Relaxed point defects in SnGe7Te8 (R3m)

Each is one defect in a periodic cell, named by the atoms that it adds and removes. Nearby atoms may have rearranged, and its site needn't be the most stable one. Unless it was free, the lattice is the bulk crystal's, which may come from another functional.

One interstitial N atom (Ge28NSn4Te32, charge -1), loosely relaxed in HSE06:
65
Lattice="-8.4153 -4.8586 7.2788 0 9.7171 7.2788 -8.4153 4.8586 -7.2788" pbc="T T T"
Te -8.419 7.276 -5.205
Ge -8.41 2.635 -3.679
Te -14.68 1.247 -1.722
Te -2.155 1.25 -1.725
Te -8.419 4.715 -1.667
Te -10.465 8.382 -1.719
Te -6.377 8.389 -1.72
Te -12.641 4.679 -1.64
Te -4.198 4.687 -1.635
Te -8.416 12.005 -1.622
Sn -8.415 0.099 -0.12
Ge -12.647 0.257 -0.073
Ge -4.182 0.258 -0.074
Ge -8.414 7.479 -0.061
Ge -10.536 3.828 -0.021
Ge -6.293 3.828 -0.016
Ge -14.44 3.695 0.236
Ge -2.389 3.695 0.232
Te -8.422 2.389 1.802
Te -12.6 2.259 1.941
Te -4.232 2.266 1.937
Te -10.518 5.91 1.992
Te -6.314 5.911 1.999
Te -8.416 9.57 1.966
Te -10.514 13.204 1.958
Te -6.315 13.209 1.959
Te -14.7 5.934 2.126
Te -2.129 5.945 2.128
Te -12.645 9.669 2.077
Te -4.193 9.68 2.083
Ge -12.598 -2.284 3.541
Ge -4.218 -2.294 3.532
Ge -8.409 -1.823 3.547
Ge -10.095 1.128 3.601
Ge -6.713 1.132 3.583
Ge -14.707 1.437 3.598
Ge -2.118 1.437 3.604
Ge -8.412 4.957 3.586
Ge -10.534 8.713 3.604
Ge -6.291 8.714 3.609
Ge -12.577 5.013 3.65
Ge -4.243 5.02 3.654
N -8.401 0.157 4.232
Te -10.367 3.388 5.53
Te -6.477 3.369 5.51
Te -8.417 7.051 5.522
Te -10.624 10.859 5.489
Te -6.217 10.857 5.493
Te -12.619 7.127 5.601
Te -4.215 7.131 5.603
Te -8.422 -0.02 6.278
Ge -10.484 6.147 7.161
Ge -6.34 6.151 7.158
Ge -14.713 6.262 7.249
Ge -2.111 6.26 7.25
Sn -8.413 -4.655 7.262
Sn -12.581 2.514 7.266
Sn -4.252 2.504 7.256
Ge -8.415 2.612 7.332
Te -10.586 8.327 9.088
Te -6.246 8.316 9.075
Te -8.417 4.875 9.373
Ge -10.484 3.93 10.929
Ge -6.342 3.932 10.936
Ge -8.409 0.15 10.973

One interstitial N atom (Ge28NSn4Te32, charge -3), relaxed in HSE06:
65
Lattice="-8.4153 -4.8586 7.2788 0 9.7171 7.2788 -8.4153 4.8586 -7.2788" pbc="T T T"
Ge -8.528 2.576 -3.596
Ge -8.445 9.799 -3.536
Te -8.406 4.748 -1.665
Te -4.238 4.709 -1.66
Te -6.416 8.442 -1.653
Te -8.434 12.002 -1.663
Te -12.603 4.485 -1.619
Te -10.539 8.381 -1.612
Ge -4.191 0.207 -0.104
Ge -6.314 3.846 -0.057
Sn -8.456 0.131 -0.007
Ge -10.474 3.736 -0.035
Ge -8.433 7.481 -0.047
Sn -16.508 0.384 0.125
Sn -12.667 7.216 0.069
Ge -13.148 0.544 0.19
Ge -14.708 3.482 0.197
N -14.705 1.618 0.813
Te -4.304 2.262 2.037
Te -10.455 5.85 2.029
Te -6.323 5.907 2.01
Te -2.136 5.904 2.041
Te -12.586 9.564 1.96
Te -8.402 9.604 1.973
Te -6.297 13.1 2.006
Te -10.532 13.218 1.973
Te -8.3 2.321 2.142
Te -14.737 5.735 2.14
Te -4.219 9.672 2.063
Te -12.133 2.367 2.179
Te -0.463 2.436 2.209
Ge -14.7 1.389 2.814
Ge -4.182 -2.369 3.599
Ge -8.385 -2.315 3.596
Ge -8.387 4.97 3.646
Ge -4.222 5.027 3.614
Ge -10.513 8.697 3.598
Ge -6.309 8.735 3.617
Ge -12.551 -2.314 3.668
Ge -6.289 1.333 3.71
Ge -12.57 4.953 3.69
Ge -10.262 1.331 3.827
Ge -2.322 1.355 3.804
Te -10.547 10.822 5.43
Te -6.252 10.847 5.526
Te -2.188 10.845 5.512
Te -10.366 3.504 5.647
Te -6.354 3.465 5.591
Te -12.612 7.129 5.588
Te -8.409 7.103 5.644
Te -4.212 7.162 5.635
Te -8.406 -0.321 5.665
Ge -14.731 6.116 7.115
Ge -10.535 -1.089 7.258
Sn -12.621 2.525 7.288
Ge -8.356 2.5 7.254
Ge -6.301 6.24 7.269
Ge -10.542 6.281 7.275
Ge -2.079 6.292 7.277
Te -8.43 4.633 9.172
Te -6.296 8.301 9.207
Te -10.515 8.324 9.253
Ge -6.289 3.658 10.749
Ge -10.507 3.842 10.884
Te -6.292 5.828 12.367
